Relaxed point defects in CsAlSe2 (C2/c)

Each is one defect in a periodic cell, named by the atoms that it adds and removes. Nearby atoms may have rearranged, and its site needn't be the most stable one. Unless it was free, the lattice is the bulk crystal's, which may come from another functional.

One Se vacancy (Al16Cs16Se31, charge +2), relaxed in r2SCAN:
63
Lattice="0 -11.1124 0 -11.1126 0 0.0041 2.7759 0 -16.6753" pbc="T T T"
Se -3.472 -9.027 -15.295
Se 2.084 -3.47 -15.292
Se -0.703 -6.246 -15.21
Se -6.243 -0.703 -15.22
Cs -6.253 -6.251 -14.952
Cs -0.694 -0.69 -14.954
Cs 2.076 -9.024 -14.938
Cs -3.472 -3.476 -14.928
Al -4.833 -10.396 -13.832
Al -2.117 -7.661 -13.822
Al 0.715 -4.83 -13.824
Al -7.66 -2.11 -13.825
Se -6.284 -9.032 -12.525
Se -0.675 -9.031 -12.514
Se 2.084 -6.27 -12.515
Se -3.492 -6.224 -12.516
Se -6.219 -3.481 -12.515
Se -0.722 -3.455 -12.518
Se -9.026 -0.659 -12.521
Se -3.465 -0.724 -12.518
Al -2.109 -10.396 -11.202
Al -4.851 -7.667 -11.211
Al -7.662 -4.836 -11.2
Al 0.722 -2.094 -11.214
Cs -9.051 -9.008 -10.201
Cs -3.46 -3.486 -10.155
Cs -6.235 -0.709 -10.157
Cs -0.713 -6.233 -10.132
Se -6.269 -6.272 -9.794
Se -0.675 -0.68 -9.796
Se -3.498 -9.043 -9.732
Se -9.017 -3.448 -9.729
Se 0.624 -7.56 -6.971
Se -4.777 -2.164 -6.967
Se -2.083 -4.86 -6.897
Cs -2.078 -10.423 -6.714
Cs -4.736 -7.499 -6.714
Cs -7.635 -4.868 -6.711
Cs 0.553 -2.21 -6.715
Al -0.736 -6.207 -5.443
Al -3.426 -3.517 -5.437
Al -9.495 -8.556 -5.128
Al -5.778 -1.165 -5.134
Se 0.682 -10.456 -4.23
Se -4.846 -10.378 -4.224
Se -7.598 -7.624 -4.217
Se -2.134 -7.636 -4.16
Se -4.855 -4.912 -4.151
Se 0.688 -4.811 -4.153
Se -7.678 -2.099 -4.232
Se -2.032 -2.092 -4.146
Al -0.711 -9.01 -2.843
Al -9.048 -6.234 -2.832
Al -6.234 -3.488 -2.839
Al -3.458 -0.714 -2.835
Cs -7.644 -10.424 -1.652
Cs -4.851 -7.63 -1.619
Cs -2.089 -4.869 -1.613
Cs -10.41 -2.076 -1.618
Se -2.082 -10.415 -1.455
Se -7.64 -4.857 -1.451
Se -10.387 -7.675 -1.431
Se -4.9 -2.05 -1.432

One Se vacancy (Al16Cs16Se31, charge -2), relaxed in r2SCAN:
63
Lattice="0 -11.1124 0 -11.1126 0 0.0041 2.7759 0 -16.6753" pbc="T T T"
Se -6.318 -1.056 -15.472
Se 2.026 -3.591 -15.336
Se -3.595 -8.807 -15.152
Se -0.683 -6.247 -15.247
Cs 2.358 -9.286 -14.943
Cs -6.225 -6.268 -14.866
Cs -3.56 -3.338 -14.88
Cs -0.907 -0.507 -14.874
Al -7.644 -2.203 -13.978
Al 0.697 -4.878 -13.851
Al -2.144 -7.55 -13.784
Al -5.218 -9.597 -13.251
Se -8.984 -0.732 -12.578
Se -0.678 -8.961 -12.495
Se 2.073 -6.326 -12.53
Se -6.265 -3.51 -12.489
Se -0.684 -3.435 -12.529
Se -3.336 -5.998 -12.423
Se -3.697 -0.412 -12.415
Al -4.563 -7.834 -11.36
Al -7.631 -4.94 -11.187
Al 0.763 -2.101 -11.214
Al -2.157 -10.286 -11.149
Cs -8.996 -9.047 -10.22
Cs -3.424 -3.312 -10.16
Cs -0.666 -6.203 -10.06
Cs -6.314 -0.658 -10.131
Se -6.246 -6.429 -9.892
Se -0.612 -0.676 -9.808
Se -9.017 -3.519 -9.729
Se -3.211 -8.883 -9.494
Se 0.712 -7.696 -6.959
Se -4.868 -2.11 -6.959
Se -7.646 -10.452 -6.888
Se -2.085 -4.88 -6.893
Cs -4.871 -7.663 -6.67
Cs -7.609 -4.933 -6.712
Cs 0.708 -2.117 -6.662
Cs -2.043 -10.489 -6.622
Al -9.042 -9.049 -5.469
Al -0.673 -6.321 -5.512
Al -3.505 -3.486 -5.493
Al -6.234 -0.744 -5.483
Se -4.882 -10.414 -4.164
Se -7.594 -7.698 -4.156
Se -2.12 -7.673 -4.189
Se -10.407 -4.882 -4.212
Se -4.865 -4.928 -4.178
Se -7.674 -2.116 -4.182
Se -2.067 -2.134 -4.17
Se -10.394 -10.486 -4.139
Al -0.679 -9.037 -2.865
Al -9.04 -6.307 -2.874
Al -6.24 -3.486 -2.865
Al -3.502 -0.745 -2.866
Cs -2.106 -4.922 -1.682
Cs -10.46 -2.192 -1.736
Cs -4.893 -7.666 -1.608
Cs -7.669 -10.464 -1.49
Se -2.104 -10.438 -1.473
Se -7.637 -4.902 -1.474
Se -10.437 -7.644 -1.415
Se -4.857 -2.123 -1.409

One Se vacancy (Al16Cs16Se31, charge +1, atomic moments summing to 0.3 μB), loosely relaxed in r2SCAN:
63
Lattice="0 -11.1124 0 -11.1126 0 0.0041 2.7759 0 -16.6753" pbc="T T T"
Se -3.477 -9.029 -15.306
Se 2.082 -3.47 -15.301
Se -0.702 -6.246 -15.201
Se -6.241 -0.702 -15.211
Cs 2.079 -9.022 -14.975
Cs -6.255 -6.253 -14.988
Cs -3.473 -3.471 -14.963
Cs -0.697 -0.688 -14.991
Al -4.828 -10.394 -13.832
Al -2.125 -7.665 -13.828
Al 0.717 -4.825 -13.826
Al -7.662 -2.114 -13.83
Se -6.29 -9.035 -12.529
Se -0.675 -9.016 -12.509
Se 2.074 -6.275 -12.514
Se -3.482 -6.222 -12.509
Se -6.214 -3.474 -12.511
Se -0.728 -3.459 -12.517
Se -9.02 -0.659 -12.522
Se -3.471 -0.735 -12.515
Al -2.113 -10.394 -11.212
Al -4.852 -7.671 -11.218
Al -7.667 -4.833 -11.209
Al 0.722 -2.097 -11.22
Cs -9.053 -9.006 -10.179
Cs -0.721 -6.224 -10.111
Cs -3.453 -3.492 -10.13
Cs -6.233 -0.71 -10.142
Se -6.27 -6.27 -9.811
Se -0.679 -0.68 -9.813
Se -3.495 -9.039 -9.74
Se -9.019 -3.448 -9.737
Se 0.631 -7.569 -7.022
Se -4.781 -2.158 -7.015
Se -2.078 -4.864 -6.849
Cs -2.077 -10.419 -6.668
Cs -4.732 -7.502 -6.663
Cs -7.639 -4.867 -6.667
Cs 0.556 -2.214 -6.664
Al -0.687 -6.257 -5.438
Al -3.466 -3.476 -5.437
Al -9.631 -8.422 -4.997
Al -5.648 -1.294 -5.008
Se 0.676 -10.478 -4.238
Se -4.835 -10.361 -4.234
Se -2.141 -7.656 -4.165
Se -7.578 -7.618 -4.225
Se -4.874 -4.912 -4.155
Se -10.405 -4.802 -4.155
Se -7.695 -2.111 -4.242
Se -2.03 -2.075 -4.148
Al -0.668 -9.009 -2.861
Al -9.05 -6.274 -2.851
Al -6.235 -3.451 -2.85
Al -3.492 -0.71 -2.847
Cs -7.642 -10.418 -1.722
Cs -4.857 -7.637 -1.662
Cs -2.083 -4.869 -1.662
Cs -10.407 -2.075 -1.661
Se -2.079 -10.412 -1.472
Se -7.642 -4.86 -1.469
Se -10.385 -7.676 -1.383
Se -4.899 -2.047 -1.388

One Se vacancy (Al16Cs16Se31, charge -1, atomic moments summing to 0.3 μB), loosely relaxed in r2SCAN:
63
Lattice="0 -11.1124 0 -11.1126 0 0.0041 2.7759 0 -16.6753" pbc="T T T"
Se -0.667 -6.249 -15.253
Se 2.06 -3.498 -15.303
Se -3.532 -8.879 -15.229
Se -6.303 -0.741 -15.224
Cs 2.204 -9.161 -14.931
Cs -6.21 -6.256 -14.933
Cs -3.563 -3.357 -14.904
Cs -0.783 -0.614 -14.908
Al 0.716 -4.856 -13.859
Al -7.637 -2.12 -13.887
Al -2.103 -7.599 -13.819
Al -5.032 -9.785 -13.42
Se 2.079 -6.322 -12.553
Se -0.679 -9.027 -12.504
Se -3.412 -6.129 -12.485
Se -6.251 -3.507 -12.492
Se -0.691 -3.465 -12.52
Se -8.996 -0.689 -12.503
Se -3.618 -0.529 -12.499
Al -4.695 -7.918 -11.441
Al -2.136 -10.379 -11.163
Al -7.644 -4.933 -11.206
Al 0.754 -2.127 -11.187
Cs -9.047 -9.038 -10.109
Cs -0.709 -6.249 -10.061
Cs -3.476 -3.436 -10.128
Cs -6.245 -0.647 -10.062
Se -6.268 -6.498 -9.975
Se -0.666 -0.724 -9.797
Se -9.025 -3.551 -9.718
Se -3.366 -8.992 -9.62
Se 0.704 -7.667 -6.954
Se -4.866 -2.102 -6.957
Se -7.651 -10.435 -6.87
Se -2.089 -4.869 -6.878
Cs -4.858 -7.664 -6.677
Cs -7.618 -4.917 -6.7
Cs -2.063 -10.457 -6.644
Cs 0.704 -2.113 -6.65
Al -9.054 -9.026 -5.464
Al -0.67 -6.294 -5.496
Al -3.501 -3.463 -5.48
Al -6.232 -0.737 -5.48
Se -4.883 -10.405 -4.158
Se -2.116 -7.643 -4.173
Se -4.855 -4.912 -4.165
Se 0.697 -4.854 -4.186
Se -7.675 -2.093 -4.167
Se -2.055 -2.11 -4.16
Se -10.401 -10.469 -4.139
Se -7.606 -7.676 -4.147
Al -0.673 -9.014 -2.862
Al -9.051 -6.289 -2.859
Al -6.232 -3.466 -2.864
Al -3.503 -0.734 -2.86
Cs -4.867 -7.646 -1.665
Cs -2.078 -4.874 -1.681
Cs -7.65 -10.441 -1.557
Cs -10.413 -2.096 -1.643
Se -2.096 -10.421 -1.476
Se -7.637 -4.878 -1.47
Se -10.433 -7.637 -1.395
Se -4.864 -2.104 -1.399

One Cs vacancy (Al16Cs15Se32, charge -1), loosely relaxed in r2SCAN:
63
Lattice="0 -11.1124 0 -11.1126 0 0.0041 2.7759 0 -16.6753" pbc="T T T"
Se -3.471 -9.025 -15.326
Se 2.083 -3.47 -15.331
Se -0.668 -6.279 -15.219
Se -6.28 -0.669 -15.211
Cs -6.234 -6.23 -14.974
Cs -0.715 -0.708 -14.978
Cs 2.079 -9.027 -14.877
Cs -3.477 -3.47 -14.93
Al -4.852 -10.357 -13.827
Al -2.092 -7.697 -13.825
Al 0.751 -4.849 -13.832
Al -7.703 -2.093 -13.823
Se -0.661 -9.075 -12.531
Se -6.289 -8.979 -12.539
Se -8.986 -6.286 -12.536
Se -3.422 -6.224 -12.515
Se -0.724 -3.518 -12.526
Se -6.224 -3.408 -12.506
Se -3.53 -0.723 -12.514
Se 2.033 -0.656 -12.537
Al -2.124 -10.413 -11.219
Al -4.835 -7.638 -11.22
Al -7.644 -4.828 -11.221
Al 0.697 -2.118 -11.223
Cs -0.469 -6.473 -10.077
Cs -3.47 -3.476 -10.087
Cs -6.5 -0.447 -10.058
Se -3.48 -9.024 -9.751
Se -6.192 -6.187 -9.819
Se -0.762 -0.761 -9.829
Se -9.031 -3.475 -9.75
Se 0.701 -7.65 -6.896
Se -2.076 -4.866 -6.862
Se -4.871 -2.071 -6.939
Se -7.641 -10.414 -6.82
Cs -2.06 -10.403 -6.655
Cs -7.66 -4.891 -6.658
Cs -4.893 -7.658 -6.649
Cs 0.707 -2.058 -6.65
Al -0.665 -6.281 -5.459
Al -3.499 -3.447 -5.485
Al -6.231 -0.714 -5.454
Al -9.05 -9.007 -5.44
Se -4.846 -10.383 -4.156
Se -2.127 -7.649 -4.16
Se -4.868 -4.9 -4.18
Se -7.679 -2.106 -4.167
Se -2.047 -2.085 -4.172
Se 0.681 -10.453 -4.146
Se -7.606 -7.638 -4.126
Se -10.42 -4.819 -4.147
Al -6.218 -3.451 -2.862
Al -3.498 -0.733 -2.853
Al -0.678 -9.002 -2.841
Al -9.064 -6.273 -2.837
Cs -7.644 -10.426 -1.681
Cs -4.855 -7.639 -1.702
Cs -2.091 -4.866 -1.684
Cs -10.417 -2.079 -1.702
Se -2.088 -10.43 -1.46
Se -7.628 -4.858 -1.465
Se -10.426 -7.641 -1.362
Se -4.856 -2.102 -1.373

One Al vacancy (Al15Cs16Se32, charge -3), relaxed in r2SCAN:
63
Lattice="0 -11.1124 0 -11.1126 0 0.0041 2.7759 0 -16.6753" pbc="T T T"
Se -3.446 -9.05 -15.259
Se 2.062 -3.45 -15.262
Se -0.701 -6.257 -15.183
Cs -6.234 -6.233 -15.232
Se -6.256 -0.702 -15.181
Cs 2.029 -9.08 -14.986
Cs -3.418 -3.417 -14.98
Cs -0.669 -0.668 -15.026
Al -4.847 -10.392 -13.811
Al -2.111 -7.659 -13.797
Al 0.717 -4.846 -13.81
Al -7.661 -2.112 -13.799
Se -6.293 -9.013 -12.517
Se -0.674 -9.025 -12.467
Se -9.019 -6.291 -12.509
Se -3.494 -6.216 -12.503
Se -6.221 -3.495 -12.503
Se -0.72 -3.473 -12.488
Se -9.03 -0.676 -12.47
Se -3.473 -0.72 -12.492
Al -2.12 -10.394 -11.172
Al -4.857 -7.658 -11.196
Al -7.667 -4.852 -11.189
Al 0.723 -2.123 -11.168
Cs -9.016 -9.03 -9.998
Cs -0.704 -6.24 -9.989
Cs -3.493 -3.489 -10.029
Cs -6.257 -0.706 -10.015
Se -6.262 -6.258 -9.789
Se -0.707 -0.708 -9.791
Se -3.501 -9.032 -9.721
Se -9.026 -3.494 -9.707
Se -7.718 -10.552 -6.98
Se 0.624 -7.714 -7.023
Se -2.222 -4.934 -6.981
Se -4.86 -2.086 -6.993
Cs -2.056 -10.394 -6.575
Cs -4.886 -7.632 -6.533
Cs 0.691 -2.104 -6.536
Cs -7.726 -4.949 -6.367
Al -9.007 -8.988 -5.488
Al -0.652 -6.229 -5.495
Al -3.487 -3.46 -5.516
Al -6.238 -0.71 -5.522
Se -7.56 -7.705 -4.303
Se 0.631 -4.78 -4.313
Se -4.858 -10.386 -4.23
Se 0.662 -10.431 -4.205
Se -2.096 -7.674 -4.209
Se -2.055 -2.08 -4.222
Se -4.831 -4.806 -4.119
Se -7.586 -2.053 -4.125
Al -3.477 -0.693 -2.907
Al -0.64 -8.974 -2.776
Al -6.181 -3.398 -2.688
Cs -5.053 -7.495 -1.858
Cs -10.275 -2.272 -1.857
Cs -7.799 -10.219 -1.803
Cs -1.88 -5.026 -1.805
Se -2.119 -10.443 -1.494
Se -4.762 -1.97 -1.359
Se -10.576 -7.8 -1.175
Se -7.448 -4.661 -1.24

One Al vacancy (Al15Cs16Se32, charge -2, atomic moments summing to 0.6 μB), relaxed in r2SCAN:
63
Lattice="0 -11.1124 0 -11.1126 0 0.0041 2.7759 0 -16.6753" pbc="T T T"
Se -3.446 -9.05 -15.268
Se 2.074 -3.454 -15.273
Se -0.696 -6.255 -15.2
Cs -6.239 -6.239 -15.193
Se -6.249 -0.701 -15.199
Cs 2.033 -9.074 -14.968
Cs -3.432 -3.425 -14.973
Cs -0.678 -0.671 -15.007
Al -4.841 -10.396 -13.816
Al -2.108 -7.657 -13.808
Al 0.72 -4.841 -13.821
Al -7.655 -2.109 -13.808
Se -6.283 -9.012 -12.523
Se -0.681 -9.025 -12.468
Se -9.016 -6.282 -12.512
Se -3.494 -6.216 -12.514
Se -6.216 -3.483 -12.499
Se -0.718 -3.463 -12.504
Se -9.028 -0.674 -12.483
Se -3.472 -0.713 -12.48
Al -2.119 -10.388 -11.156
Al -4.847 -7.659 -11.199
Al -7.663 -4.843 -11.195
Al 0.717 -2.111 -11.18
Cs -9.011 -9.038 -10.054
Cs -0.713 -6.229 -10.04
Cs -3.47 -3.478 -10.033
Cs -6.253 -0.683 -10.016
Se -6.254 -6.254 -9.793
Se -0.698 -0.709 -9.777
Se -3.502 -9.018 -9.702
Se -9.031 -3.48 -9.714
Se 0.494 -7.846 -7.13
Se -7.667 -10.447 -6.905
Se -2.118 -4.886 -6.907
Se -4.812 -2.038 -6.946
Cs -2.104 -10.447 -6.583
Cs -7.499 -4.733 -6.628
Cs -4.956 -7.639 -6.496
Cs 0.692 -2.176 -6.497
Al -0.647 -6.368 -5.555
Al -9.146 -8.983 -5.547
Al -3.468 -3.454 -5.469
Al -6.231 -0.69 -5.474
Se -7.933 -7.384 -4.361
Se -10.16 -5.154 -4.366
Se 0.65 -10.452 -4.195
Se -4.874 -10.364 -4.167
Se -2.114 -7.686 -4.198
Se -2.031 -2.097 -4.16
Se -4.835 -4.82 -4.121
Se -7.598 -2.058 -4.127
Al -0.657 -8.993 -2.759
Al -3.475 -0.693 -2.844
Al -6.192 -3.412 -2.689
Cs -7.834 -10.183 -1.781
Cs -5.092 -7.454 -1.8
Cs -1.842 -5.061 -1.783
Cs -10.234 -2.308 -1.801
Se -2.117 -10.444 -1.458
Se -4.781 -1.991 -1.353
Se -7.471 -4.686 -1.263
Se -10.575 -7.801 -1.189

One interstitial Se atom (Al16Cs16Se33, charge -2), relaxed in r2SCAN:
65
Lattice="0 -11.1124 0 -11.1126 0 0.0041 2.7759 0 -16.6753" pbc="T T T"
Se -6.537 -9.56 -16.104
Se -3.186 -9.074 -15.288
Se 2.086 -3.641 -15.207
Se -0.716 -6.257 -15.116
Se -5.865 -1.555 -15.056
Cs -6.221 -6.322 -14.995
Cs 1.687 -8.897 -14.856
Cs -0.743 -0.721 -14.889
Cs -3.306 -3.726 -14.847
Al -5.179 -10.332 -14.322
Al -2.069 -7.748 -13.712
Al 0.708 -4.907 -13.724
Al -7.575 -2.389 -13.719
Se -3.555 -0.655 -12.599
Se -6.322 -9.103 -12.5
Se -8.966 -0.813 -12.527
Se 2.005 -6.361 -12.364
Se -3.495 -6.344 -12.391
Se -0.715 -3.503 -12.438
Se -0.665 -9.057 -12.294
Se -6.244 -3.715 -12.263
Al -2.202 -10.493 -11.191
Al 0.746 -2.152 -11.151
Al -4.903 -7.822 -11.149
Al -7.726 -4.995 -11.004
Cs -9.018 -9.141 -10.081
Cs -3.437 -3.417 -10.133
Cs -6.217 -0.713 -10.149
Cs -0.765 -6.281 -9.997
Se -0.692 -0.751 -9.775
Se -6.323 -6.455 -9.663
Se -3.532 -9.144 -9.638
Se -9.097 -3.537 -9.605
Se 0.726 -7.576 -6.989
Se -2.083 -4.759 -6.954
Se -4.844 -2.037 -7.015
Se -7.647 -10.346 -6.898
Cs -2.003 -10.362 -6.674
Cs -4.871 -7.598 -6.628
Cs -7.58 -4.815 -6.646
Cs 0.735 -1.952 -6.624
Al -0.655 -6.162 -5.558
Al -6.207 -0.665 -5.555
Al -9.042 -8.919 -5.48
Al -3.464 -3.364 -5.527
Se -4.789 -10.325 -4.316
Se -2.149 -7.532 -4.316
Se 0.717 -4.655 -4.337
Se -7.62 -7.538 -4.173
Se -4.816 -4.803 -4.202
Se -7.644 -2.014 -4.226
Se -2.013 -2.003 -4.213
Se -10.403 -10.318 -4.132
Al -0.7 -8.819 -2.918
Al -9.104 -6.104 -2.946
Al -6.212 -3.375 -2.898
Al -3.465 -0.622 -2.926
Cs -7.323 -10.449 -1.853
Cs -2.038 -4.681 -1.752
Cs -4.858 -7.491 -1.691
Se -10.664 -7.238 -1.555
Se -2.162 -10.235 -1.542
Se -7.651 -4.749 -1.531
Se -4.797 -2.026 -1.454
Cs -10.458 -1.593 -1.352

One interstitial Se atom (Al16Cs16Se33, charge -1, atomic moments summing to 0.6 μB), relaxed in r2SCAN:
65
Lattice="0 -11.1124 0 -11.1126 0 0.0041 2.7759 0 -16.6753" pbc="T T T"
Se -6.613 -9.959 -16
Se -3.288 -8.991 -15.297
Se 2.049 -3.609 -15.235
Se -0.765 -6.206 -15.143
Se -5.953 -1.438 -15.076
Cs -6.242 -6.382 -14.973
Cs 1.636 -8.82 -14.887
Cs -3.36 -3.669 -14.896
Cs -0.724 -0.706 -14.943
Al -5.034 -10.31 -14.123
Al -2.103 -7.681 -13.728
Al 0.673 -4.873 -13.742
Al -7.676 -2.343 -13.728
Se -3.556 -0.634 -12.631
Se -6.333 -9.057 -12.49
Se -0.752 -3.472 -12.459
Se -9.011 -0.749 -12.543
Se -0.691 -9.024 -12.355
Se -3.513 -6.284 -12.403
Se 1.993 -6.326 -12.398
Se -6.258 -3.663 -12.357
Al -2.203 -10.444 -11.206
Al 0.713 -2.12 -11.175
Al -4.903 -7.759 -11.143
Al -7.727 -4.948 -11.058
Cs -9.043 -9.101 -10.072
Cs -3.474 -3.426 -10.115
Cs -6.245 -0.711 -10.132
Cs -0.756 -6.259 -10.001
Se -0.736 -0.728 -9.806
Se -3.539 -9.115 -9.665
Se -6.324 -6.384 -9.691
Se -9.084 -3.492 -9.656
Se 0.736 -7.569 -6.963
Se -4.823 -2.042 -7.004
Se -7.62 -10.349 -6.896
Se -2.058 -4.781 -6.917
Cs -1.997 -10.357 -6.655
Cs -4.837 -7.581 -6.615
Cs -7.594 -4.807 -6.635
Cs 0.727 -1.988 -6.617
Al -9.02 -8.928 -5.481
Al -0.637 -6.178 -5.512
Al -3.456 -3.378 -5.51
Al -6.182 -0.668 -5.546
Se -4.76 -10.335 -4.298
Se -2.1 -7.551 -4.234
Se -7.59 -7.54 -4.185
Se -4.812 -4.818 -4.19
Se -10.391 -4.691 -4.241
Se -7.626 -2.022 -4.222
Se -2 -2.03 -4.193
Se -10.372 -10.354 -4.145
Al -0.652 -8.886 -2.887
Al -9.057 -6.145 -2.908
Al -6.196 -3.381 -2.89
Al -3.446 -0.645 -2.911
Cs -7.338 -10.406 -1.914
Cs -4.825 -7.519 -1.727
Cs -2.033 -4.76 -1.73
Cs -10.395 -1.832 -1.553
Se -2.103 -10.3 -1.514
Se -10.516 -7.395 -1.469
Se -7.624 -4.765 -1.503
Se -4.806 -2.022 -1.438

One interstitial Cs atom (Al16Cs17Se32, charge +1), relaxed in r2SCAN:
65
Lattice="0 -11.1124 0 -11.1126 0 0.0041 2.7759 0 -16.6753" pbc="T T T"
Cs -6.268 -9.024 -16.428
Se -3.186 -9.289 -15.188
Se 2.034 -3.434 -15.208
Se -0.745 -6.226 -15.14
Se -6.06 -0.972 -15.114
Cs -6.427 -5.808 -14.864
Cs -3.374 -3.538 -14.907
Cs -0.632 -0.824 -14.91
Cs 1.64 -8.896 -14.817
Al -4.688 -10.579 -13.705
Al -2.092 -7.692 -13.721
Al 0.682 -4.825 -13.738
Al -7.675 -2.131 -13.705
Se -6.252 -9.086 -12.682
Se -3.549 -6.26 -12.527
Se 2.065 -6.28 -12.459
Se -9.037 -0.642 -12.459
Se -6.242 -3.46 -12.352
Se -0.734 -3.474 -12.408
Se -0.682 -9.011 -12.328
Se -3.389 -0.858 -12.349
Al -4.894 -7.729 -11.235
Al -2.106 -10.432 -11.071
Al -7.696 -4.858 -11.098
Al 0.727 -2.099 -11.125
Cs -8.993 -9.044 -10
Cs -0.708 -6.26 -9.961
Cs -3.502 -3.581 -9.996
Cs -6.274 -0.67 -9.985
Se -6.306 -6.365 -9.797
Se -3.574 -9.072 -9.708
Se -0.653 -0.694 -9.703
Se -9.047 -3.482 -9.648
Se -4.837 -2.11 -6.987
Se 0.732 -7.683 -6.882
Se -2.085 -4.867 -6.909
Se -7.657 -10.399 -6.784
Cs -2.021 -10.406 -6.643
Cs -4.941 -7.681 -6.615
Cs -7.646 -4.952 -6.636
Cs 0.729 -2.01 -6.593
Al -0.686 -6.266 -5.505
Al -3.482 -3.468 -5.506
Al -6.189 -0.763 -5.525
Al -9.056 -9.008 -5.347
Se -2.201 -7.634 -4.28
Se 0.683 -4.752 -4.279
Se -4.781 -10.429 -4.24
Se -4.852 -4.94 -4.215
Se -7.633 -2.173 -4.241
Se -2.014 -2.098 -4.211
Se -10.383 -10.392 -3.931
Se -7.673 -7.682 -3.929
Al -0.798 -8.91 -2.869
Al -9.155 -6.155 -2.863
Al -6.205 -3.521 -2.892
Al -3.433 -0.745 -2.888
Cs -7.201 -10.866 -1.929
Cs -4.812 -7.634 -1.705
Cs -2.234 -4.716 -1.738
Cs -10.423 -2.129 -1.705
Se 0.195 -7.15 -1.504
Se -2.112 -10.395 -1.442
Se -7.672 -4.832 -1.442
Se -4.788 -2.167 -1.429

One interstitial Al atom (Al17Cs16Se32, charge +3), relaxed in r2SCAN:
65
Lattice="0 -11.1124 0 -11.1126 0 0.0041 2.7759 0 -16.6753" pbc="T T T"
Al -3.556 -0.504 -15.662
Se -3.52 -9.189 -15.373
Se 2.355 -3.728 -15.288
Se -6.006 -0.78 -15.329
Se -0.513 -6.448 -15.24
Cs 0 -1.029 -15.095
Cs 2.196 -9.045 -15.018
Cs -6.227 -6.375 -14.965
Cs -3.233 -4.071 -14.973
Al -1.872 -7.834 -13.83
Al 0.885 -5.017 -13.806
Al -7.475 -2.416 -13.751
Al -4.959 -10.376 -13.699
Se -3.265 -0.883 -13.088
Se -0.456 -9.29 -12.681
Se -3.361 -6.511 -12.576
Se -0.584 -3.592 -12.607
Se -8.751 -0.829 -12.557
Se -8.899 -6.437 -12.455
Se -5.964 -3.661 -12.48
Se -6.361 -9.116 -12.427
Al -1.919 -10.614 -11.413
Al 0.902 -2.276 -11.288
Al -4.742 -7.854 -11.185
Al -7.504 -4.986 -11.175
Cs -0.682 -6.283 -10.046
Cs -3.389 -3.5 -9.983
Se -0.619 -0.9 -9.978
Se -3.409 -9.435 -9.943
Cs -9.082 -9.119 -9.942
Cs -6.285 -0.815 -9.895
Se -6.068 -6.388 -9.796
Se -8.898 -3.593 -9.759
Se 0.551 -7.519 -6.953
Se -7.737 -10.327 -6.812
Se -4.955 -1.995 -6.788
Se -2.269 -4.691 -6.728
Cs -2.219 -10.396 -6.617
Cs -4.921 -7.544 -6.558
Cs -7.658 -4.763 -6.578
Cs 0.56 -2.036 -6.614
Al -9.199 -8.876 -5.487
Al -0.797 -6.156 -5.458
Al -6.349 -0.608 -5.395
Al -3.642 -3.311 -5.266
Se 0.511 -10.341 -4.219
Se -7.734 -7.484 -4.201
Se -2.256 -7.525 -4.17
Se 0.571 -4.696 -4.165
Se -7.835 -1.91 -4.052
Se -5.051 -10.237 -4.049
Se -4.977 -4.661 -3.81
Se -2.298 -1.972 -3.812
Al -0.793 -8.868 -2.886
Al -9.194 -6.157 -2.874
Al -6.577 -3.348 -2.716
Al -3.626 -0.389 -2.697
Cs -7.98 -10.111 -1.929
Cs -4.992 -7.512 -1.733
Cs -10.545 -1.966 -1.734
Cs -2.049 -4.911 -1.649
Se -2.198 -10.162 -1.357
Se -10.525 -7.538 -1.405
Se -7.886 -4.759 -1.339
Se -5.333 -1.585 -0.894

One interstitial Al atom (Al17Cs16Se32, charge +2, atomic moments summing to 0.5 μB), relaxed in r2SCAN:
65
Lattice="0 -11.1124 0 -11.1126 0 0.0041 2.7759 0 -16.6753" pbc="T T T"
Al -3.504 -0.626 -15.616
Se -3.522 -9.221 -15.309
Se 2.29 -3.68 -15.286
Se -0.541 -6.442 -15.219
Se -6.056 -0.746 -15.246
Cs -0.121 -0.999 -15.055
Cs 2.139 -9.035 -15.007
Cs -6.257 -6.332 -14.993
Cs -3.229 -4.002 -14.972
Al -1.917 -7.84 -13.809
Al 0.849 -4.987 -13.793
Al -7.504 -2.35 -13.769
Al -4.943 -10.374 -13.616
Se -3.415 -0.824 -12.679
Se -0.523 -9.274 -12.601
Se -3.39 -6.468 -12.575
Se -0.607 -3.565 -12.565
Se -6.021 -3.645 -12.503
Se -8.803 -0.796 -12.541
Se -6.367 -9.041 -12.41
Se -8.931 -6.405 -12.446
Al -2.005 -10.547 -11.259
Al -7.542 -4.944 -11.171
Al 0.862 -2.223 -11.245
Al -4.769 -7.781 -11.146
Cs -0.681 -6.286 -10.035
Cs -3.397 -3.504 -10.002
Cs -9.075 -9.11 -9.947
Cs -6.245 -0.773 -9.936
Se -0.612 -0.84 -9.882
Se -3.404 -9.229 -9.79
Se -6.111 -6.318 -9.768
Se -8.916 -3.551 -9.741
Se 0.582 -7.543 -6.951
Se -7.731 -10.338 -6.85
Se -4.938 -2.016 -6.86
Se -2.217 -4.741 -6.794
Cs -2.182 -10.409 -6.595
Cs -4.909 -7.553 -6.575
Cs -7.665 -4.783 -6.589
Cs 0.584 -2.053 -6.605
Al -9.169 -8.904 -5.491
Al -0.777 -6.182 -5.469
Al -3.608 -3.351 -5.353
Al -6.332 -0.629 -5.447
Se 0.549 -10.357 -4.208
Se -7.72 -7.514 -4.195
Se -2.229 -7.544 -4.164
Se 0.584 -4.73 -4.163
Se -5.004 -10.263 -4.132
Se -7.811 -1.963 -4.138
Se -4.959 -4.735 -3.96
Se -2.224 -2.001 -3.958
Al -0.785 -8.908 -2.875
Al -9.164 -6.171 -2.864
Al -6.447 -3.324 -2.778
Al -3.638 -0.514 -2.778
Cs -7.915 -10.174 -1.922
Cs -4.961 -7.553 -1.751
Cs -10.51 -2.003 -1.755
Cs -2.08 -4.892 -1.677
Se -2.2 -10.258 -1.408
Se -10.516 -7.559 -1.404
Se -7.805 -4.759 -1.398
Se -5.199 -1.762 -1.206
